Relaxed structures: In0.875Al0.125As0.9375Sb0.0625/In0.25Al0.75Sb on In0.25Al0.75Sb(110)

Each layer is strained to the substrate's lattice, and an alloy is one quasirandom cell.

Bulk In0.875Al0.125As0.9375Sb0.0625, strained in its (110) plane (2 Al, 15 As, 14 In and 1 Sb atoms), relaxed in r2SCAN+rVV10:
32
Lattice="8.8459 0 0 0 12.51 0 0 0 8.4003" pbc="T T T"
In 4.446 0.015 1.033
As 6.613 4.654 0.976
In 4.437 6.226 1.05
In 8.826 6.202 1.034
As 2.225 4.738 1.069
As 2.227 10.94 1.053
As 6.63 10.916 1.063
In 8.839 12.42 1.106
As 0.003 1.576 3.15
As 4.417 1.619 3.16
In 2.188 3.132 3.174
In 6.652 3.122 3.171
As 8.833 7.723 3.244
As 4.431 7.816 3.15
In 2.207 9.309 3.167
In 6.639 9.301 3.167
As 2.115 4.83 5.233
As 6.621 10.942 5.237
As 2.234 10.965 5.248
In 8.838 12.428 5.197
In 4.445 0.012 5.264
As 6.717 4.746 5.324
In 4.432 6.226 5.252
Al 8.829 6.226 5.265
As 4.529 1.711 7.334
In 2.285 3.205 7.327
Al 6.553 3.237 7.329
As 8.843 7.748 7.254
In 2.194 9.328 7.335
In 6.651 9.324 7.334
Sb 8.75 1.682 7.353
As 4.422 7.837 7.351

A superlattice of the two layers (28 Al, 30 As, 36 In and 34 Sb atoms), relaxed in r2SCAN:
128
Lattice="8.8459 0 0 0 12.51 0 0 0 34.4749" pbc="T T T"
As 2.207 4.602 0.975
As 6.635 4.609 1.026
In 4.417 6.125 1.001
As 2.202 10.858 1.031
As 6.637 10.869 0.987
In 0.001 12.401 0.999
In 4.416 12.405 1.048
In 0.001 6.139 1.064
As 8.843 1.487 3.101
In 2.185 3.04 3.128
As 4.424 7.719 3.111
In 2.198 9.213 3.141
In 6.642 9.211 3.09
As 4.417 1.53 3.152
In 6.651 3.034 3.179
As 8.836 7.636 3.271
As 2.118 4.741 5.192
In 4.434 6.148 5.234
As 6.617 10.841 5.182
As 2.236 10.876 5.215
In 8.834 12.334 5.151
As 6.714 4.659 5.322
Al 8.829 6.134 5.276
In 4.447 12.436 5.255
As 4.531 1.618 7.333
Sb 8.747 1.588 7.318
In 2.286 3.114 7.289
Al 6.55 3.149 7.314
As 4.421 7.746 7.341
As 8.844 7.658 7.258
In 2.193 9.241 7.305
In 6.649 9.237 7.298
As 2.225 4.643 9.44
As 6.612 4.566 9.354
In 8.827 6.112 9.438
As 6.631 10.825 9.436
As 2.226 10.853 9.421
In 4.447 12.435 9.438
In 4.436 6.14 9.451
In 8.839 12.335 9.487
In 2.185 3.032 11.543
In 6.653 3.021 11.53
In 2.204 9.226 11.531
As 0.001 1.471 11.55
As 4.418 1.518 11.578
As 8.834 7.636 11.649
As 4.43 7.733 11.56
In 6.641 9.221 11.551
As 2.117 4.734 13.596
As 6.624 10.85 13.638
As 2.231 10.867 13.616
In 8.842 12.343 13.626
As 6.711 4.663 13.656
In 4.427 6.128 13.658
Al 8.832 6.128 13.664
In 4.441 12.423 13.695
Al 6.543 3.162 15.636
Sb 8.75 1.656 15.747
In 2.3 3.152 15.717
As 8.843 7.648 15.669
In 2.203 9.208 15.677
In 6.641 9.207 15.715
As 4.535 1.626 15.779
As 4.421 7.716 15.789
Al 4.473 0.127 17.784
Sb 6.612 4.797 17.767
Al 8.812 6.349 17.781
Sb 2.333 11.025 17.825
Sb 2.227 4.908 17.915
Al 4.454 6.384 17.859
Sb 6.523 10.908 17.972
In 8.817 12.502 17.972
Sb 4.427 1.49 20.092
In 6.612 3.242 20.119
Sb 4.515 7.808 20.14
Sb 8.762 7.839 20.054
In 2.238 9.453 20.149
In 2.241 3.237 20.171
Al 6.615 9.441 20.199
Sb 0.001 1.579 20.256
Al 8.836 6.378 22.327
Al 4.437 0.063 22.359
Al 8.834 0.068 22.42
Sb 2.218 4.875 22.445
Sb 6.632 4.853 22.422
Al 4.435 6.356 22.373
Sb 6.637 11.019 22.385
Sb 2.211 11.083 22.446
Sb 4.434 1.675 24.522
Sb 8.841 1.751 24.486
Al 6.624 3.236 24.537
Sb 0 7.942 24.519
Sb 4.426 7.925 24.53
Al 2.225 9.446 24.546
Al 2.228 3.241 24.556
Al 6.624 9.449 24.554
Al 4.44 0.067 26.688
In 8.829 0.061 26.722
Sb 6.635 4.828 26.677
Sb 2.213 4.852 26.692
Al 4.436 6.357 26.702
Al 8.834 6.361 26.693
Sb 2.298 11.004 26.687
Sb 6.548 10.937 26.764
Sb 4.423 1.509 28.933
Sb 8.762 7.83 28.944
Sb 0.001 1.589 29.05
In 2.235 3.254 29.012
In 6.613 3.253 29.02
Sb 4.508 7.801 28.958
In 2.227 9.439 29.021
Al 6.619 9.436 28.992
Al 4.44 0.063 31.17
Al 8.827 0.06 31.199
Al 4.437 6.374 31.205
Al 8.829 6.378 31.198
Sb 6.633 11.006 31.191
Sb 2.216 4.882 31.304
Sb 6.628 4.85 31.342
Sb 2.211 11.087 31.31
Sb 4.428 1.682 33.305
Sb 8.838 1.694 33.302
Sb 4.421 7.976 33.329
Al 2.211 3.222 33.414
Sb 8.844 7.965 33.355
Al 6.633 9.496 33.419
Al 6.632 3.221 33.469
Al 2.21 9.496 33.462
